Relaxed crystal structures

YbRu2P2 (I4/mmm), relaxed in r2SCAN:
{"group": "I4/mmm", "cell": {"a": 4.031, "c": 9.579}, "sites": [["Yb", "2a", 0, 0, 0], ["Ru", "4d", 0, 0.5, 0.25], ["P", "4e", 0, 0, 0.3719]]}

MgRu2P2 (I4/mmm), relaxed in r2SCAN:
{"group": "I4/mmm", "cell": {"a": 4.05, "c": 9.012}, "sites": [["Mg", "2a", 0, 0, 0], ["Ru", "4d", 0, 0.5, 0.25], ["P", "4e", 0, 0, 0.3749]]}

HfRu2Si2 (I4/mmm), relaxed in r2SCAN:
{"group": "I4/mmm", "cell": {"a": 4.067, "c": 9.263}, "sites": [["Hf", "2a", 0, 0, 0], ["Ru", "4d", 0, 0.5, 0.25], ["Si", "4e", 0, 0, 0.3741]]}

ZrRu2Si2 (I4/mmm), relaxed in r2SCAN:
{"group": "I4/mmm", "cell": {"a": 4.078, "c": 9.329}, "sites": [["Zr", "2a", 0, 0, 0], ["Ru", "4d", 0, 0.5, 0.25], ["Si", "4e", 0, 0, 0.3732]]}

ZrRu2Si2 (I4/mmm), relaxed in PBE:
{"group": "I4/mmm", "cell": {"a": 4.09, "c": 9.4}, "sites": [["Zr", "2a", 0, 0, 0], ["Ru", "4d", 0, 0.5, 0.25], ["Si", "4e", 0, 0, 0.374]]}

RaRu2P2 (I4/mmm), relaxed in r2SCAN:
{"group": "I4/mmm", "cell": {"a": 4.048, "c": 12.623}, "sites": [["Ra", "2a", 0, 0, 0], ["Ru", "4d", 0, 0.5, 0.25], ["P", "4e", 0, 0, 0.3393]]}
